Relaxed structures from a DFT study of H2O adsorbed on bare Ir(111)

They can include metastable forms and reference structures, such as a clean host or a free molecule. Learned potentials proposed many of the starting structures, and made any amorphous part.

A slab (H2Ir64O), relaxed in r2SCAN+rVV10 with the first 32 atoms held:
67
Lattice="10.8437 0 0 -5.4218 9.3909 0 0 0 24" pbc="T T F"
Ir 0 1.565 5
Ir 2.711 1.565 5
Ir 5.422 1.565 5
Ir 8.133 1.565 5
Ir -1.355 3.913 5
Ir 1.355 3.913 5
Ir 4.066 3.913 5
Ir 6.777 3.913 5
Ir -2.711 6.261 5
Ir 0 6.261 5
Ir 2.711 6.261 5
Ir 5.422 6.261 5
Ir -4.066 8.608 5
Ir -1.355 8.608 5
Ir 1.355 8.608 5
Ir 4.066 8.608 5
Ir 1.355 0.783 7.213
Ir 4.066 0.783 7.213
Ir 6.777 0.783 7.213
Ir 9.488 0.783 7.213
Ir 0 3.13 7.213
Ir 2.711 3.13 7.213
Ir 5.422 3.13 7.213
Ir 8.133 3.13 7.213
Ir -1.355 5.478 7.213
Ir 1.355 5.478 7.213
Ir 4.066 5.478 7.213
Ir 6.777 5.478 7.213
Ir -2.711 7.826 7.213
Ir 0 7.826 7.213
Ir 2.711 7.826 7.213
Ir 5.422 7.826 7.213
Ir 5.427 0.002 9.411
Ir -1.349 2.345 9.387
Ir 1.362 2.344 9.391
Ir 4.08 2.34 9.413
Ir 6.778 2.342 9.411
Ir -2.703 4.693 9.387
Ir 0.006 4.692 9.392
Ir 2.717 4.692 9.39
Ir 5.428 4.69 9.392
Ir -4.061 7.04 9.392
Ir -1.349 7.038 9.387
Ir 1.361 7.039 9.386
Ir 4.072 7.041 9.392
Ir -5.417 9.387 9.392
Ir -2.703 9.388 9.392
Ir 2.713 9.39 9.392
Ir 0.003 1.563 11.563
Ir 2.697 1.559 11.562
Ir 5.423 1.564 11.607
Ir 8.157 1.56 11.563
Ir -1.35 3.911 11.564
Ir 1.36 3.911 11.563
Ir 4.065 3.928 11.562
Ir 6.788 3.926 11.561
Ir -2.706 6.258 11.563
Ir 0.005 6.257 11.564
Ir 2.714 6.259 11.563
Ir 5.427 6.259 11.564
Ir -4.062 8.604 11.564
Ir -1.361 8.593 11.561
Ir 1.372 8.59 11.563
Ir 4.07 8.606 11.566
O 5.455 1.547 13.868
H 5.559 0.604 14.072
H 6.311 1.955 14.073

A slab (H2Ir64O), relaxed in r2SCAN+rVV10 with the first 32 atoms held:
67
Lattice="10.8437 0 0 -5.4218 9.3909 0 0 0 24" pbc="T T F"
Ir 0 1.565 5
Ir 2.711 1.565 5
Ir 5.422 1.565 5
Ir 8.133 1.565 5
Ir -1.355 3.913 5
Ir 1.355 3.913 5
Ir 4.066 3.913 5
Ir 6.777 3.913 5
Ir -2.711 6.261 5
Ir 0 6.261 5
Ir 2.711 6.261 5
Ir 5.422 6.261 5
Ir -4.066 8.608 5
Ir -1.355 8.608 5
Ir 1.355 8.608 5
Ir 4.066 8.608 5
Ir 1.355 0.783 7.213
Ir 4.066 0.783 7.213
Ir 6.777 0.783 7.213
Ir 9.488 0.783 7.213
Ir 0 3.13 7.213
Ir 2.711 3.13 7.213
Ir 5.422 3.13 7.213
Ir 8.133 3.13 7.213
Ir -1.355 5.478 7.213
Ir 1.355 5.478 7.213
Ir 4.066 5.478 7.213
Ir 6.777 5.478 7.213
Ir -2.711 7.826 7.213
Ir 0 7.826 7.213
Ir 2.711 7.826 7.213
Ir 5.422 7.826 7.213
Ir -1.35 2.344 9.389
Ir 1.361 2.345 9.39
Ir 4.072 2.345 9.392
Ir 6.782 2.344 9.393
Ir -2.703 4.694 9.392
Ir 0.005 4.702 9.414
Ir 2.714 4.695 9.393
Ir 5.427 4.691 9.391
Ir -4.061 7.04 9.389
Ir -1.345 7.038 9.41
Ir 1.356 7.039 9.411
Ir 4.073 7.041 9.387
Ir -5.416 9.387 9.392
Ir -2.706 9.388 9.387
Ir 0.006 9.385 9.392
Ir 2.718 9.388 9.386
Ir 0.004 1.562 11.563
Ir 2.716 1.561 11.563
Ir 5.427 1.562 11.565
Ir 8.138 1.561 11.564
Ir -1.361 3.898 11.559
Ir 1.371 3.894 11.561
Ir 4.072 3.91 11.565
Ir 6.782 3.909 11.564
Ir -2.724 6.254 11.564
Ir 0.007 6.25 11.607
Ir 2.735 6.256 11.563
Ir 5.427 6.258 11.562
Ir -4.062 8.606 11.563
Ir -1.357 8.624 11.564
Ir 1.365 8.622 11.561
Ir 4.071 8.606 11.564
O 0.006 6.299 13.867
H 0.809 6.802 14.071
H -0.734 6.893 14.068

A slab (H2Ir64O), relaxed in r2SCAN+rVV10 with the first 32 atoms held:
67
Lattice="10.8437 0 0 -5.4218 9.3909 0 0 0 24" pbc="T T F"
Ir 0 1.565 5
Ir 2.711 1.565 5
Ir 5.422 1.565 5
Ir 8.133 1.565 5
Ir -1.355 3.913 5
Ir 1.355 3.913 5
Ir 4.066 3.913 5
Ir 6.777 3.913 5
Ir -2.711 6.261 5
Ir 0 6.261 5
Ir 2.711 6.261 5
Ir 5.422 6.261 5
Ir -4.066 8.608 5
Ir -1.355 8.608 5
Ir 1.355 8.608 5
Ir 4.066 8.608 5
Ir 1.355 0.783 7.213
Ir 4.066 0.783 7.213
Ir 6.777 0.783 7.213
Ir 9.488 0.783 7.213
Ir 0 3.13 7.213
Ir 2.711 3.13 7.213
Ir 5.422 3.13 7.213
Ir 8.133 3.13 7.213
Ir -1.355 5.478 7.213
Ir 1.355 5.478 7.213
Ir 4.066 5.478 7.213
Ir 6.777 5.478 7.213
Ir -2.711 7.826 7.213
Ir 0 7.826 7.213
Ir 2.711 7.826 7.213
Ir 5.422 7.826 7.213
Ir -1.35 2.344 9.389
Ir 1.361 2.345 9.39
Ir 4.072 2.345 9.392
Ir 6.782 2.344 9.393
Ir -2.703 4.694 9.392
Ir 0.005 4.702 9.414
Ir 2.714 4.695 9.393
Ir 5.427 4.691 9.391
Ir -4.061 7.04 9.388
Ir -1.345 7.038 9.41
Ir 1.356 7.039 9.411
Ir 4.073 7.041 9.387
Ir -5.416 9.387 9.392
Ir -2.706 9.388 9.387
Ir 0.006 9.385 9.392
Ir 2.718 9.388 9.386
Ir 0.004 1.562 11.563
Ir 2.716 1.561 11.563
Ir 5.427 1.562 11.565
Ir 8.138 1.561 11.564
Ir -1.361 3.898 11.559
Ir 1.371 3.894 11.561
Ir 4.072 3.91 11.565
Ir 6.782 3.909 11.564
Ir -2.725 6.254 11.564
Ir 0.007 6.25 11.607
Ir 2.735 6.256 11.563
Ir 5.427 6.258 11.562
Ir -4.062 8.606 11.563
Ir -1.357 8.624 11.564
Ir 1.365 8.622 11.561
Ir 4.071 8.606 11.564
O 0.002 6.299 13.867
H -0.776 6.842 14.067
H 0.769 6.854 14.072

A slab (H2Ir64O), relaxed in rev-vdW-DF2 with the first 32 atoms held:
67
Lattice="10.9141 0 0 -5.4571 9.4519 0 0 0 24.156" pbc="T T F"
Ir 0 1.575 5.033
Ir 2.729 1.575 5.033
Ir 5.457 1.575 5.033
Ir 8.186 1.575 5.033
Ir -1.364 3.938 5.033
Ir 1.364 3.938 5.033
Ir 4.092 3.938 5.033
Ir 6.821 3.938 5.033
Ir -2.729 6.302 5.033
Ir 0 6.302 5.033
Ir 2.729 6.302 5.033
Ir 5.457 6.302 5.033
Ir -4.092 8.664 5.033
Ir -1.364 8.664 5.033
Ir 1.364 8.664 5.033
Ir 4.092 8.664 5.033
Ir 1.364 0.788 7.26
Ir 4.092 0.788 7.26
Ir 6.821 0.788 7.26
Ir 9.55 0.788 7.26
Ir 0 3.15 7.26
Ir 2.729 3.15 7.26
Ir 5.457 3.15 7.26
Ir 8.186 3.15 7.26
Ir -1.364 5.514 7.26
Ir 1.364 5.514 7.26
Ir 4.092 5.514 7.26
Ir 6.821 5.514 7.26
Ir -2.729 7.877 7.26
Ir 0 7.877 7.26
Ir 2.729 7.877 7.26
Ir 5.457 7.877 7.26
Ir -1.359 2.36 9.45
Ir -4.088 7.086 9.45
Ir 4.099 7.087 9.448
Ir -2.725 9.45 9.448
Ir 2.735 9.449 9.447
Ir 1.369 2.361 9.45
Ir 4.098 2.361 9.453
Ir 6.826 2.36 9.453
Ir -2.722 4.725 9.453
Ir 0.004 4.733 9.473
Ir 2.731 4.725 9.453
Ir 5.461 4.723 9.452
Ir -1.354 7.084 9.469
Ir 1.364 7.085 9.47
Ir -5.452 9.448 9.452
Ir 0.005 9.447 9.453
Ir 0.003 1.573 11.639
Ir 2.732 1.572 11.638
Ir 5.461 1.574 11.64
Ir 8.189 1.572 11.639
Ir -1.37 3.924 11.634
Ir 1.378 3.921 11.636
Ir 4.097 3.936 11.64
Ir 6.824 3.935 11.639
Ir -2.742 6.296 11.638
Ir 2.751 6.297 11.639
Ir 5.461 6.3 11.637
Ir -4.09 8.663 11.639
Ir -1.367 8.679 11.639
Ir 1.373 8.678 11.636
Ir 4.097 8.663 11.639
Ir 0.005 6.292 11.679
O 0.013 6.348 13.974
H 0.887 6.748 14.168
H -0.645 7.048 14.167

A slab (H2Ir64O), relaxed in vdW-DF2 with the first 32 atoms held:
67
Lattice="11.2731 0 0 -5.6365 9.7628 0 0 0 24.9504" pbc="T T F"
Ir 0 1.627 5.198
Ir 2.818 1.627 5.198
Ir 5.637 1.627 5.198
Ir 8.455 1.627 5.198
Ir -1.409 4.068 5.198
Ir 1.409 4.068 5.198
Ir 4.227 4.068 5.198
Ir 7.045 4.068 5.198
Ir -2.818 6.509 5.198
Ir 0 6.509 5.198
Ir 2.818 6.509 5.198
Ir 5.637 6.509 5.198
Ir -4.227 8.949 5.198
Ir -1.409 8.949 5.198
Ir 1.409 8.949 5.198
Ir 4.227 8.949 5.198
Ir 1.409 0.814 7.499
Ir 4.227 0.814 7.499
Ir 7.045 0.814 7.499
Ir 9.864 0.814 7.499
Ir 0 3.254 7.499
Ir 2.818 3.254 7.499
Ir 5.637 3.254 7.499
Ir 8.455 3.254 7.499
Ir -1.409 5.695 7.499
Ir 1.409 5.695 7.499
Ir 4.227 5.695 7.499
Ir 7.045 5.695 7.499
Ir -2.818 8.136 7.499
Ir 0 8.136 7.499
Ir 2.818 8.136 7.499
Ir 5.637 8.136 7.499
Ir 2.819 -0.001 9.754
Ir 8.459 0 9.753
Ir -1.407 2.439 9.755
Ir 1.411 2.44 9.756
Ir 4.23 2.441 9.759
Ir 7.047 2.44 9.76
Ir -2.815 4.882 9.759
Ir 0.001 4.891 9.781
Ir 2.818 4.883 9.76
Ir 5.638 4.88 9.758
Ir -4.226 7.322 9.754
Ir -1.403 7.319 9.776
Ir 1.405 7.32 9.778
Ir 4.23 7.322 9.755
Ir -5.634 9.761 9.758
Ir 0.002 9.76 9.758
Ir 0.002 1.626 12.021
Ir 2.821 1.625 12.02
Ir 5.64 1.626 12.022
Ir 8.457 1.625 12.021
Ir 1.423 4.049 12.017
Ir -1.418 4.053 12.017
Ir 4.231 4.067 12.023
Ir 7.048 4.066 12.022
Ir -2.836 6.504 12.02
Ir 2.841 6.507 12.019
Ir 5.64 6.509 12.02
Ir -4.225 8.948 12.021
Ir 4.229 8.949 12.021
Ir -1.414 8.968 12.019
Ir 1.418 8.965 12.018
Ir 0.006 6.501 12.059
O -0.005 6.535 14.519
H -0.896 6.854 14.752
H 0.602 7.263 14.751

A slab (H2Ir64O), relaxed in RPBE with the first 32 atoms held:
67
Lattice="10.9911 0 0 -5.4956 9.5186 0 0 0 24.3264" pbc="T T F"
Ir 0 1.586 5.068
Ir 2.748 1.586 5.068
Ir 5.496 1.586 5.068
Ir 8.244 1.586 5.068
Ir -1.373 3.966 5.068
Ir 1.373 3.966 5.068
Ir 4.121 3.966 5.068
Ir 6.869 3.966 5.068
Ir -2.748 6.346 5.068
Ir 0 6.346 5.068
Ir 2.748 6.346 5.068
Ir 5.496 6.346 5.068
Ir -4.121 8.725 5.068
Ir -1.373 8.725 5.068
Ir 1.373 8.725 5.068
Ir 4.121 8.725 5.068
Ir 1.373 0.794 7.311
Ir 4.121 0.794 7.311
Ir 6.869 0.794 7.311
Ir 9.617 0.794 7.311
Ir 0 3.173 7.311
Ir 2.748 3.173 7.311
Ir 5.496 3.173 7.311
Ir 8.244 3.173 7.311
Ir -1.373 5.553 7.311
Ir 1.373 5.553 7.311
Ir 4.121 5.553 7.311
Ir 6.869 5.553 7.311
Ir -2.748 7.932 7.311
Ir 0 7.932 7.311
Ir 2.748 7.932 7.311
Ir 5.496 7.932 7.311
Ir -1.369 2.376 9.514
Ir 1.379 2.377 9.514
Ir 4.127 2.378 9.516
Ir 6.874 2.377 9.517
Ir -2.742 4.758 9.516
Ir 0.004 4.765 9.535
Ir 2.751 4.758 9.517
Ir 5.5 4.756 9.516
Ir -4.117 7.136 9.514
Ir -1.363 7.134 9.532
Ir 1.374 7.134 9.533
Ir 4.128 7.137 9.512
Ir -5.49 9.515 9.516
Ir -2.744 9.516 9.512
Ir 0.005 9.514 9.516
Ir 2.754 9.516 9.512
Ir 0.003 1.584 11.717
Ir 2.751 1.583 11.716
Ir 5.5 1.585 11.719
Ir 8.247 1.583 11.717
Ir -1.379 3.953 11.712
Ir 1.387 3.95 11.714
Ir 4.126 3.964 11.719
Ir 6.872 3.963 11.718
Ir -2.76 6.341 11.716
Ir 2.769 6.342 11.716
Ir 5.499 6.344 11.716
Ir -4.119 8.724 11.717
Ir -1.376 8.739 11.717
Ir 1.382 8.738 11.714
Ir 4.125 8.724 11.717
Ir 0.004 6.338 11.762
O 0.015 6.378 14.208
H 0.904 6.744 14.371
H -0.591 7.125 14.371
